Relaxed structures: R-3m RbSmSe2(11-20) on Pm-3m BaSnO3(100)

2 cells of RbSmSe2(11-20) on 7 of BaSnO3(100), with [2-201] along [012]; the film is strained by +3.1% and −1.8% in the plane and +0.5% along its normal. The learned potential PET-MAD placed the film on the substrate, for up to three pairs of terminations. DFT then relaxed up to 6 Å on each side of the interface, with the rest of the substrate held and the rest of the film rigid, and the same atoms of each slab alone.

The interface (35 Ba, 105 O, 18 Rb, 36 Se, 18 Sm and 35 Sn atoms), relaxed in r2SCAN+rVV10:
247
Lattice="4.1233 8.2465 0 -12.3698 4.1233 0 0 0 51.84" pbc="T T F"
O -2.065 2.06 6.811
O -10.311 6.183 6.811
O -6.188 6.183 6.811
O -2.065 6.183 6.811
O 2.059 6.183 6.811
O -6.188 10.307 6.811
O -2.065 10.307 6.811
Ba -12.368 4.122 6.936
Ba -8.245 4.122 6.936
Ba -4.122 4.122 6.936
Ba 0.001 4.122 6.936
Ba -8.245 8.245 6.936
Ba -4.122 8.245 6.936
Ba 0.001 8.245 6.936
O -4.123 2.06 8.872
Sn -2.063 2.059 8.851
O 0 2.06 8.872
O -10.308 4.122 8.872
O -6.185 4.122 8.872
O -2.061 4.122 8.872
O 2.062 4.122 8.872
Sn -10.309 6.183 8.851
O -8.246 6.183 8.872
Sn -6.186 6.183 8.851
O -4.123 6.183 8.872
Sn -2.063 6.183 8.851
O 0 6.183 8.872
Sn 2.061 6.183 8.851
O -6.184 8.245 8.872
O -2.061 8.245 8.872
O 2.062 8.245 8.872
O -8.246 10.306 8.872
Sn -6.186 10.306 8.851
O -4.123 10.306 8.872
Sn -2.063 10.306 8.851
O -6.186 2.062 10.921
O -2.063 2.062 10.921
O -10.309 6.185 10.921
O -6.186 6.185 10.921
O -2.063 6.185 10.921
O 2.061 6.185 10.921
O -6.186 10.309 10.921
Ba -8.249 4.12 10.95
Ba -4.126 4.12 10.95
Ba -0.003 4.12 10.95
Ba -8.249 8.244 10.95
Ba -4.126 8.244 10.95
Ba -0.003 8.244 10.95
Ba 4.121 8.244 10.95
Sn -6.185 2.062 12.985
O -4.123 2.062 12.985
Sn -2.062 2.062 12.985
O 0 2.062 12.985
O -10.308 4.123 12.985
O -6.185 4.123 12.985
O -2.062 4.123 12.985
O 2.062 4.123 12.985
Sn -10.308 6.185 12.985
O -8.246 6.185 12.985
Sn -6.185 6.185 12.985
O -4.123 6.185 12.985
Sn -2.062 6.185 12.985
O 0 6.185 12.985
Sn 2.062 6.185 12.985
O -6.185 8.246 12.985
O -2.062 8.246 12.985
O 2.062 8.246 12.985
O -8.246 10.308 12.985
Sn -6.185 10.308 12.985
O -4.123 10.308 12.985
Ba 0 0 15.046
O -6.185 2.062 15.046
O -2.062 2.062 15.046
Ba -8.246 4.123 15.046
Ba -4.123 4.123 15.046
Ba 0 4.123 15.046
O -10.308 6.185 15.046
O -6.185 6.185 15.046
O -2.062 6.185 15.046
O 2.062 6.185 15.046
Ba -8.246 8.246 15.046
Ba -4.123 8.246 15.046
Ba 0 8.246 15.046
O -6.185 10.308 15.046
Sn -6.185 2.062 17.108
O -4.123 2.062 17.108
Sn -2.062 2.062 17.108
O 0 2.062 17.108
O -10.308 4.123 17.108
O -6.185 4.123 17.108
O -2.062 4.123 17.108
O 2.062 4.123 17.108
Sn -10.308 6.185 17.108
O -8.246 6.185 17.108
Sn -6.185 6.185 17.108
O -4.123 6.185 17.108
Sn -2.062 6.185 17.108
O 0 6.185 17.108
Sn 2.062 6.185 17.108
O -6.185 8.246 17.108
O -2.062 8.246 17.108
O 2.062 8.246 17.108
O -8.246 10.308 17.108
Sn -6.185 10.308 17.108
O -4.123 10.308 17.108
Ba 0 0 19.169
O -6.185 2.062 19.169
O -2.062 2.062 19.169
Ba -8.246 4.123 19.169
Ba -4.123 4.123 19.169
Ba 0 4.123 19.169
O -10.308 6.185 19.169
O -6.185 6.185 19.169
O -2.062 6.185 19.169
O 2.062 6.185 19.169
Ba -8.246 8.246 19.169
Ba -4.123 8.246 19.169
Ba 0 8.246 19.169
O -6.185 10.308 19.169
O -0.013 2.048 21.172
Sn -6.182 2.062 21.19
O -4.107 2.095 21.223
Sn -2.063 2.062 21.249
O -10.279 4.128 21.211
O -6.226 4.124 21.198
O 2.059 4.122 21.199
Sn -10.317 6.191 21.199
O -4.121 6.179 21.208
Sn 2.072 6.178 21.203
O -2.025 8.244 21.195
O 2.035 8.241 21.215
O -8.233 10.319 21.156
O -2.049 4.131 21.282
O -8.248 6.211 21.287
Sn -6.176 6.172 21.253
Sn -2.065 6.195 21.254
O 0.005 6.165 21.298
O -6.187 8.237 21.278
Sn -6.185 10.306 21.251
O -4.136 10.277 21.252
Ba -0.001 0.001 23.211
O -6.137 2.052 23.184
O -10.484 6.182 23.234
O 2.267 6.177 23.238
Ba -8.252 4.115 23.283
Ba -0.043 4.133 23.278
Ba -8.202 8.231 23.279
Ba -4.125 8.197 23.335
Ba 0.009 8.283 23.293
O -1.953 1.967 23.358
Ba -4.11 4.156 23.362
O -6.096 6.094 23.355
O -2.154 6.276 23.357
O -6.34 10.394 23.353
O -4.08 10.316 25.018
O -2.029 4.113 25.079
O -8.348 6.128 25.134
O 0.099 6.269 25.074
O -6.194 8.236 25.061
Sn -6.201 2.074 25.155
O -4.177 2.056 25.171
Sn -10.338 6.192 25.213
Sn 2.086 6.172 25.219
O 2.046 4.122 25.28
O -6.183 4.11 25.414
O -10.616 4.153 25.401
Sn -1.937 6.165 25.443
O 2.397 8.195 25.4
Sn -6.09 10.228 25.446
Sn -2.129 2.117 25.466
Sn -6.291 6.202 25.452
O -2.076 8.278 25.485
O 0.08 2 25.84
O -4.099 6.157 25.823
O -8.327 10.316 25.887
Sm -8.195 12.34 27.106
Se -5.557 10.871 27.896
Se -2.478 1.397 27.952
Se -1.298 5.434 27.972
Se -6.777 6.932 27.996
Rb -10.024 8.179 28.027
Sm -4.057 6.123 28.123
Rb -1.655 9.924 28.219
Se 0.827 1.816 29.91
Se -8.834 10.495 29.943
Sm -1.736 3.19 30.032
Rb -8.197 4.829 29.951
Sm -6.26 9.127 30.042
Se -4.587 4.157 30.097
Rb 0.281 7.286 30.069
Se -3.482 8.069 30.13
Se -2.555 1.252 32.094
Sm -12.25 4.092 32.075
Rb -10.179 8.182 32.142
Se -5.467 11.043 32.117
Se -1.266 5.038 32.21
Sm -4.034 6.124 32.225
Se -6.78 7.234 32.191
Rb -1.965 10.255 32.218
Se 0.701 1.892 34.306
Sm -1.957 3.039 34.306
Se -4.619 4.191 34.306
Rb -8.144 5.104 34.306
Rb 0.102 7.165 34.306
Se -3.422 8.077 34.306
Sm -6.081 9.224 34.306
Se -8.742 10.376 34.306
Se -2.557 1.099 36.461
Se -1.36 4.985 36.461
Sm -4.019 6.131 36.461
Se -6.681 7.284 36.461
Rb -10.206 8.196 36.461
Rb -1.96 10.258 36.461
Se -5.484 11.17 36.461
Sm -8.142 12.316 36.461
Se 0.701 1.892 38.616
Sm -1.957 3.039 38.616
Se -4.619 4.191 38.616
Rb -8.144 5.104 38.616
Rb 0.102 7.165 38.616
Se -3.422 8.077 38.616
Sm -6.081 9.224 38.616
Se -8.742 10.376 38.616
Sm -4.02 6.133 40.605
Sm -8.143 12.318 40.605
Se -2.549 1.163 40.717
Se -1.368 4.919 40.716
Se -6.672 7.348 40.717
Rb -10.198 8.191 40.661
Rb -1.952 10.253 40.661
Se -5.492 11.104 40.716
Se 0.774 1.931 42.732
Se -4.689 4.151 42.734
Se -3.349 8.116 42.732
Se -8.813 10.336 42.734
Rb -8.142 5.099 42.914
Rb 0.104 7.16 42.914
Sm -1.956 3.041 42.961
Sm -6.079 9.226 42.961
Sm -4.016 6.132 44.467
Sm -8.14 12.317 44.467
Se -2.354 1.05 44.956
Se -1.558 5.026 44.963
Se -6.477 7.235 44.956
Se -5.681 11.211 44.963
Rb -10.204 8.192 45.161
Rb -1.957 10.254 45.161

The strained slab of R-3m RbSmSe2(11-20) alone (18 Rb, 36 Se and 18 Sm atoms), relaxed in r2SCAN+rVV10:
72
Lattice="4.1233 8.2465 0 -12.3698 4.1233 0 0 0 30.72" pbc="T T F"
Rb -10.174 8.188 6.545
Rb -1.927 10.25 6.545
Se -2.394 1.036 6.742
Se -1.456 5.03 6.742
Se -6.517 7.221 6.742
Se -5.579 11.215 6.742
Sm -3.986 6.126 7.184
Sm -8.11 12.311 7.184
Sm -1.925 3.034 8.774
Rb -8.109 5.094 8.837
Rb 0.137 7.156 8.837
Sm -6.049 9.218 8.774
Se 0.835 1.916 8.984
Se -4.685 4.151 8.983
Se -3.288 8.101 8.984
Se -8.809 10.336 8.983
Se -2.561 1.14 11.057
Se -1.291 4.926 11.058
Se -6.684 7.325 11.057
Rb -10.171 8.187 11.118
Rb -1.924 10.249 11.118
Se -5.414 11.111 11.058
Sm -3.987 6.126 11.155
Sm -8.11 12.311 11.155
Se 0.733 1.885 13.205
Sm -1.925 3.032 13.206
Se -4.587 4.184 13.205
Rb -8.112 5.096 13.205
Rb 0.134 7.158 13.205
Se -3.39 8.07 13.205
Sm -6.049 9.217 13.206
Se -8.71 10.369 13.205
Se -2.525 1.092 15.36
Se -1.328 4.978 15.36
Sm -3.987 6.124 15.361
Se -6.649 7.277 15.36
Rb -10.174 8.189 15.36
Rb -1.928 10.251 15.36
Se -5.452 11.163 15.36
Sm -8.11 12.309 15.361
Se 0.733 1.885 17.516
Sm -1.925 3.032 17.516
Se -4.587 4.184 17.516
Rb -8.112 5.096 17.515
Rb 0.134 7.158 17.515
Se -3.39 8.07 17.516
Sm -6.049 9.217 17.516
Se -8.71 10.369 17.516
Sm -3.988 6.125 19.504
Sm -8.111 12.31 19.504
Se -2.517 1.156 19.616
Se -1.336 4.912 19.616
Se -6.64 7.341 19.616
Rb -10.166 8.184 19.561
Rb -1.92 10.246 19.561
Se -5.46 11.097 19.616
Se 0.806 1.924 21.631
Se -4.657 4.144 21.633
Se -3.317 8.109 21.631
Se -8.781 10.329 21.633
Rb -8.11 5.092 21.814
Rb 0.136 7.153 21.814
Sm -1.924 3.034 21.86
Sm -6.047 9.219 21.86
Sm -3.984 6.125 23.367
Sm -8.108 12.31 23.367
Se -2.322 1.043 23.856
Se -1.526 5.019 23.862
Se -6.445 7.228 23.856
Se -5.65 11.204 23.862
Rb -10.172 8.185 24.061
Rb -1.925 10.247 24.061

The interface (35 Ba, 105 O, 18 Rb, 36 Se, 18 Sm and 35 Sn atoms), relaxed in r2SCAN+rVV10:
247
Lattice="4.1233 8.2465 0 -12.3698 4.1233 0 0 0 51.84" pbc="T T F"
O -4.124 2.059 6.675
Sn -2.063 2.06 6.693
O -0.001 2.059 6.675
O -10.306 4.122 6.675
O -6.182 4.122 6.675
O -2.059 4.122 6.675
Sn -10.31 6.184 6.693
O -8.248 6.182 6.675
Sn -6.187 6.184 6.693
O -4.124 6.182 6.675
Sn -2.063 6.184 6.693
O -0.001 6.182 6.675
Sn 2.06 6.184 6.693
O -10.306 8.245 6.675
O -6.182 8.245 6.675
O -2.059 8.245 6.675
O 2.064 8.245 6.675
O -8.248 10.306 6.675
Sn -6.187 10.307 6.693
O -4.124 10.306 6.675
Sn -2.063 10.307 6.693
O -2.062 2.061 8.719
Ba -8.248 4.12 8.666
Ba -4.125 4.12 8.666
Ba -0.002 4.12 8.666
O -10.308 6.184 8.719
O -6.185 6.184 8.719
O -2.062 6.184 8.719
O 2.062 6.184 8.719
Ba -8.248 8.243 8.666
Ba -4.125 8.243 8.666
Ba -0.002 8.243 8.666
Ba 4.122 8.243 8.666
O -6.185 10.307 8.719
O -2.062 10.307 8.719
O -4.122 2.061 10.775
Sn -2.061 2.06 10.781
O 0.001 2.061 10.775
O -10.306 4.122 10.776
O -6.183 4.122 10.776
O -2.059 4.122 10.776
Sn -10.308 6.183 10.781
O -8.246 6.184 10.775
Sn -6.184 6.183 10.781
O -4.123 6.184 10.775
Sn -2.061 6.183 10.781
O 0.001 6.184 10.775
Sn 2.062 6.183 10.781
O -10.306 8.245 10.776
O -6.183 8.245 10.776
O -2.059 8.245 10.776
O 2.064 8.245 10.776
O -8.246 10.308 10.775
Sn -6.184 10.306 10.781
O -4.122 10.308 10.775
Sn -2.061 10.306 10.781
Ba 0 0 12.836
O -6.185 2.062 12.836
O -2.062 2.062 12.836
Ba -8.246 4.123 12.836
Ba -4.123 4.123 12.836
Ba 0 4.123 12.836
O -10.308 6.185 12.836
O -6.185 6.185 12.836
O -2.062 6.185 12.836
O 2.062 6.185 12.836
Ba -8.246 8.246 12.836
Ba -4.123 8.246 12.836
Ba 0 8.246 12.836
O -6.185 10.308 12.836
Sn -6.185 2.062 14.898
O -4.123 2.062 14.898
Sn -2.062 2.062 14.898
O 0 2.062 14.898
O -10.308 4.123 14.898
O -6.185 4.123 14.898
O -2.062 4.123 14.898
O 2.062 4.123 14.898
Sn -10.308 6.185 14.898
O -8.246 6.185 14.898
Sn -6.185 6.185 14.898
O -4.123 6.185 14.898
Sn -2.062 6.185 14.898
O 0 6.185 14.898
Sn 2.062 6.185 14.898
O -6.185 8.246 14.898
O -2.062 8.246 14.898
O 2.062 8.246 14.898
O -8.246 10.308 14.898
Sn -6.185 10.308 14.898
O -4.123 10.308 14.898
Ba 0 0 16.959
O -6.185 2.062 16.959
O -2.062 2.062 16.959
Ba -8.246 4.123 16.959
Ba -4.123 4.123 16.959
Ba 0 4.123 16.959
O -10.308 6.185 16.959
O -6.185 6.185 16.959
O -2.062 6.185 16.959
O 2.062 6.185 16.959
Ba -8.246 8.246 16.959
Ba -4.123 8.246 16.959
Ba 0 8.246 16.959
O -6.185 10.308 16.959
Sn -6.185 2.062 19.021
O -4.123 2.062 19.021
Sn -2.062 2.062 19.021
O 0 2.062 19.021
O -10.308 4.123 19.021
O -6.185 4.123 19.021
O -2.062 4.123 19.021
O 2.062 4.123 19.021
Sn -10.308 6.185 19.021
O -8.246 6.185 19.021
Sn -6.185 6.185 19.021
O -4.123 6.185 19.021
Sn -2.062 6.185 19.021
O 0 6.185 19.021
Sn 2.062 6.185 19.021
O -6.185 8.246 19.021
O -2.062 8.246 19.021
O 2.062 8.246 19.021
O -8.246 10.308 19.021
Sn -6.185 10.308 19.021
O -4.123 10.308 19.021
Ba -8.234 8.251 21.041
O -2.021 2.099 21.059
Ba -12.356 4.137 21.053
Ba -8.242 4.11 21.074
Ba -4.132 4.129 21.07
Ba -0.006 4.114 21.054
O -10.35 6.138 21.063
O -6.103 6.226 21.091
O -2.096 6.213 21.1
O 2.047 6.186 21.057
Ba -4.121 8.248 21.095
Ba -0.021 8.242 21.054
O -2.159 10.248 21.111
O -6.121 10.307 21.101
O -4.135 2.031 22.947
O -8.243 6.22 22.937
O -10.288 8.241 23.022
O 2.047 8.249 23.039
Sn -2.09 2.081 23.107
O 0.008 2.067 23.113
O -6.195 4.107 23.108
O -2.088 4.151 23.132
Sn -10.273 6.173 23.13
Sn -6.205 6.196 23.149
O -0.037 6.194 23.143
Sn 2.065 6.181 23.086
O -8.211 10.318 23.08
O -10.261 4.108 23.178
Sn -2.072 6.168 23.204
O -6.169 8.306 23.241
Sn -6.177 10.339 23.206
Sn -2.049 10.27 23.201
O -4.114 6.172 23.277
O -2.084 8.19 23.297
O -4.138 10.307 23.372
Ba -0.122 0.104 25.006
Ba 0.104 4.06 25.014
Ba 0.165 8.171 25.044
Ba -8.297 8.325 24.961
O -2.207 2.054 25.107
Ba -4.199 4.081 25.069
O -6.399 6.19 25.128
O 2.077 6.166 25.069
O -5.929 2.075 25.202
Ba -8.132 4.141 25.152
O -10.143 6.226 25.155
Ba -4.185 8.169 25.319
O -6.452 10.457 25.546
O -1.983 6.004 25.572
Sm -2.104 5.408 27.848
Sm -6.587 10.928 27.838
Se -4.857 6.106 27.93
Rb -8.856 6.833 27.9
Rb -0.614 9.758 27.932
Se 3.179 8.13 28.02
Se -3.869 10.189 27.98
Se 0.394 3.996 28.108
Sm -0.34 1.922 29.91
Se -2.939 3.32 29.895
Se -10.018 4.718 29.913
Sm -4.41 8.123 29.945
Se -7.194 9.121 29.912
Rb -6.522 4.111 30.048
Se -1.594 7.172 29.958
Rb 1.773 6.111 30.099
Sm -2.3 5.055 32.133
Se -5.016 6.243 32.138
Rb -8.584 7.053 32.115
Rb -0.247 9.26 32.119
Se -3.793 10.041 32.126
Sm -6.503 11.209 32.137
Se 0.358 3.833 32.152
Se 3.195 8.302 32.166
Sm -0.281 1.952 34.258
Se -2.943 3.104 34.258
Rb -6.468 4.017 34.258
Se -9.992 4.929 34.258
Rb 1.778 6.078 34.258
Se -1.746 6.99 34.258
Sm -4.404 8.137 34.258
Se -7.066 9.289 34.258
Se 0.316 3.898 36.413
Sm -2.343 5.044 36.413
Se -5.004 6.197 36.413
Rb -8.53 7.109 36.413
Se 3.242 8.258 36.413
Rb -0.283 9.171 36.413
Se -3.807 10.083 36.413
Sm -6.466 11.229 36.413
Sm -0.281 1.952 38.568
Se -2.943 3.104 38.568
Rb -6.468 4.017 38.568
Se -9.992 4.929 38.568
Rb 1.778 6.078 38.568
Se -1.746 6.99 38.568
Sm -4.404 8.137 38.568
Se -7.066 9.289 38.568
Sm -2.343 5.046 40.557
Rb -8.522 7.104 40.613
Rb -0.276 9.166 40.613
Sm -6.467 11.231 40.557
Se 0.308 3.832 40.668
Se -4.996 6.261 40.669
Se 3.251 8.323 40.669
Se -3.815 10.017 40.668
Se -3.013 3.064 42.686
Se -9.919 4.968 42.684
Se -1.673 7.029 42.684
Se -7.136 9.249 42.686
Sm -0.279 1.954 42.913
Rb -6.466 4.012 42.866
Rb 1.781 6.073 42.866
Sm -4.403 8.139 42.913
Sm -2.34 5.045 44.419
Sm -6.463 11.23 44.419
Se 0.118 3.939 44.915
Se -4.801 6.148 44.908
Se 3.446 8.21 44.908
Se -4.005 10.124 44.915
Rb -8.527 7.105 45.113
Rb -0.281 9.167 45.113
